Relaxed structures: Ca2Ni4InSi3

One point defect at a time was put into Ca2Ni4InSi3: Si vacancy (4-fold site); Ca vacancy; Si-on-Ni antisite (site 3 of 3). The perfect cell has 30 atoms. Its lattice was held, and the atoms relaxed.

Ca2Ni4InSi3 (P-4m2), relaxed in r2SCAN:
{"group": "P-4m2", "cell": {"a": 4.067, "c": 9.714}, "sites": [["Ca", "2g", 0, 0.5, 0.7613], ["In", "1c", 0.5, 0.5, 0.5], ["Ni", "1a", 0, 0, 0], ["Ni", "1b", 0.5, 0.5, 0], ["Ni", "2g", 0, 0.5, 0.3495], ["Si", "1d", 0, 0, 0.5], ["Si", "2g", 0, 0.5, 0.1144]]}

Ca2Ni4InSi3 (P-4m2), relaxed in PBEsol:
{"group": "P-4m2", "cell": {"a": 4.041, "c": 9.681}, "sites": [["Ca", "2g", 0, 0.5, 0.7613], ["In", "1c", 0.5, 0.5, 0.5], ["Ni", "1a", 0, 0, 0], ["Ni", "1b", 0.5, 0.5, 0], ["Ni", "2g", 0, 0.5, 0.3497], ["Si", "1d", 0, 0, 0.5], ["Si", "2g", 0, 0.5, 0.1152]]}

A neutral Si vacancy (4-fold site) in Ca2Ni4InSi3 (P-4m2), 30-atom cell, relaxed in r2SCAN:
{"group": "C222", "cell": {"a": 5.752, "b": 17.256, "c": 9.714}, "sites": [["Ca", "4k", 0.25, 0.25, 0.7611], ["Ca", "8l", 0.2385, 0.0811, 0.2359], ["In", "2c", 0, 0.5, 0.5], ["In", "4h", 0, 0.1555, 0.5], ["Ni", "2a", 0, 0, 0], ["Ni", "2b", 0, 0.5, 0], ["Ni", "4g", 0, 0.1691, 0], ["Ni", "4g", 0, 0.3325, 0], ["Ni", "4k", 0.25, 0.25, 0.3558], ["Ni", "8l", 0.2036, 0.4047, 0.6612], ["Si", "4h", 0, 0.3284, 0.5], ["Si", "4k", 0.25, 0.25, 0.1166], ["Si", "8l", 0.2497, 0.4158, 0.8904]]}

A neutral Si vacancy (4-fold site) in Ca2Ni4InSi3 (P-4m2), 30-atom cell, relaxed in PBEsol:
{"group": "C222", "cell": {"a": 5.715, "b": 17.145, "c": 9.681}, "sites": [["Ca", "4k", 0.25, 0.25, 0.7603], ["Ca", "8l", 0.2384, 0.081, 0.2353], ["In", "2c", 0, 0.5, 0.5], ["In", "4h", 0, 0.1541, 0.5], ["Ni", "2a", 0, 0, 0], ["Ni", "2b", 0, 0.5, 0], ["Ni", "4g", 0, 0.1698, 0], ["Ni", "4g", 0, 0.3318, 0], ["Ni", "4k", 0.25, 0.25, 0.3574], ["Ni", "8l", 0.2022, 0.4049, 0.6617], ["Si", "4h", 0, 0.3281, 0.5], ["Si", "4k", 0.25, 0.25, 0.1189], ["Si", "8l", 0.25, 0.4155, 0.8906]]}

A neutral Ca vacancy in Ca2Ni4InSi3 (P-4m2), 30-atom cell, relaxed in r2SCAN:
29
Lattice="4.0674 4.0674 0 -8.1347 4.0674 0 0 0 9.7141" pbc="T T T"
Ni -0.009 0.031 0.045
Ni -1.998 2.024 0.049
Ni 1.998 2.043 0.049
Ni 0.009 4.036 0.045
Si -6.104 4.067 1.099
Si -2.031 4.068 1.099
Si 2.034 4.067 1.135
Ca -4.069 2.058 2.32
Ca -4.066 6.076 2.32
Ni -6.151 4.041 3.362
Ni -1.984 4.094 3.362
Ni 2.034 4.067 3.391
In 1.977 2.015 4.788
In -1.977 2.052 4.788
Si -4.067 4.067 4.847
Si 0.016 4.095 4.846
Si -4.083 8.107 4.846
In -2.034 6.101 4.875
Ni 0 2.034 6.308
Ni -4.035 2.073 6.318
Ni -4.099 6.062 6.318
Ca -6.125 4.069 7.407
Ca -2.01 4.066 7.407
Ca 2.034 4.067 7.39
Si 0 2.034 8.602
Si -4.1 6.125 8.629
Si 0.032 6.077 8.629
Ni -4.067 4.067 9.701
Ni -2.034 6.101 9.701

A neutral Ca vacancy in Ca2Ni4InSi3 (P-4m2), 30-atom cell, relaxed in PBEsol:
29
Lattice="4.0412 4.0412 0 -8.0824 4.0412 0 0 0 9.681" pbc="T T T"
Ni -0.012 0.027 0.039
Ni -1.988 2.009 0.044
Ni 1.988 2.032 0.044
Ni 0.012 4.014 0.039
Si -6.067 4.043 1.104
Si -2.015 4.04 1.104
Si 2.021 4.041 1.143
Ca -4.044 2.045 2.312
Ca -4.038 6.037 2.312
Ni -6.104 4.01 3.357
Ni 2.021 4.041 3.387
Ni -1.978 4.072 3.357
In -1.966 2.042 4.772
In 1.966 1.999 4.772
Si -4.041 4.041 4.824
Si 0.016 4.068 4.828
Si -4.057 8.056 4.828
In -2.021 6.062 4.865
Ni 0 2.021 6.288
Ni -4.006 2.059 6.295
Ni -4.077 6.024 6.295
Ca -6.084 4.042 7.382
Ca -1.998 4.04 7.382
Ca 2.021 4.041 7.362
Si 0 2.021 8.566
Si 0.031 6.04 8.59
Si -4.072 6.084 8.59
Ni -4.041 4.041 9.67
Ni -2.021 6.062 9.667

A neutral Si-on-Ni antisite (site 3 of 3) in Ca2Ni4InSi3 (P-4m2), 30-atom cell, relaxed in r2SCAN:
30
Lattice="4.0674 4.0674 0 -8.1347 4.0674 0 0 0 9.7141" pbc="T T T"
Ni -2.085 2.049 0.023
Ni -0.009 4.113 0.013
Ni -6.05 6.086 0.023
Ni -4.058 8.089 0.013
Si -6.099 4.049 1.116
Si -2.036 4.086 1.116
Si 2.034 4.067 1.127
Ca 0 2.034 2.304
Ca -4.071 2.063 2.295
Ca -4.064 6.072 2.295
Ni -6.12 4.055 3.403
Ni -2.014 4.08 3.403
Ni 2.034 4.067 3.417
In -2.053 2.046 4.821
Si 0.007 4.122 4.774
In -6.082 6.088 4.821
Si -4.075 8.08 4.774
Si -4.067 4.067 4.873
In -2.034 6.101 4.857
Ni -4.065 6.129 6.29
Ni -0.002 6.073 6.29
Si 0 2.034 6.417
Ca -6.075 4.063 7.398
Ca -2.06 4.072 7.398
Ca 2.034 4.067 7.423
Si -4.064 6.1 8.568
Si -0.004 6.102 8.568
Si 0 2.034 8.783
Ni -4.067 4.067 9.705
Ni -2.034 6.101 9.692

A neutral Si-on-Ni antisite (site 3 of 3) in Ca2Ni4InSi3 (P-4m2), 30-atom cell, relaxed in PBEsol:
30
Lattice="4.0412 4.0412 0 -8.0824 4.0412 0 0 0 9.681" pbc="T T T"
Ni -2.081 2.037 0.023
Ni -0.011 4.098 0.014
Ni -6.002 6.045 0.023
Ni -4.03 8.025 0.014
Si -6.058 4.021 1.12
Si 2.021 4.041 1.126
Si -2.024 4.061 1.12
Ca -4.043 2.049 2.291
Ca 0 2.021 2.293
Ca -4.039 6.034 2.291
Ni -6.075 4.029 3.391
Ni 2.021 4.041 3.401
Ni -2.008 4.054 3.391
In -2.025 2.033 4.806
Si 0.008 4.098 4.753
In -6.058 6.05 4.806
In -2.021 6.062 4.842
Si -4.049 8.026 4.753
Si -4.041 4.041 4.854
Ni 0.004 6.036 6.262
Ni -4.045 6.088 6.262
Si 0 2.021 6.414
Ca -6.04 4.037 7.369
Ca -2.042 4.045 7.369
Ca 2.021 4.041 7.399
Si -4.049 2.028 8.524
Si -4.033 6.054 8.524
Si 0 2.021 8.769
Ni -4.041 4.041 9.67
Ni -2.021 6.062 9.657
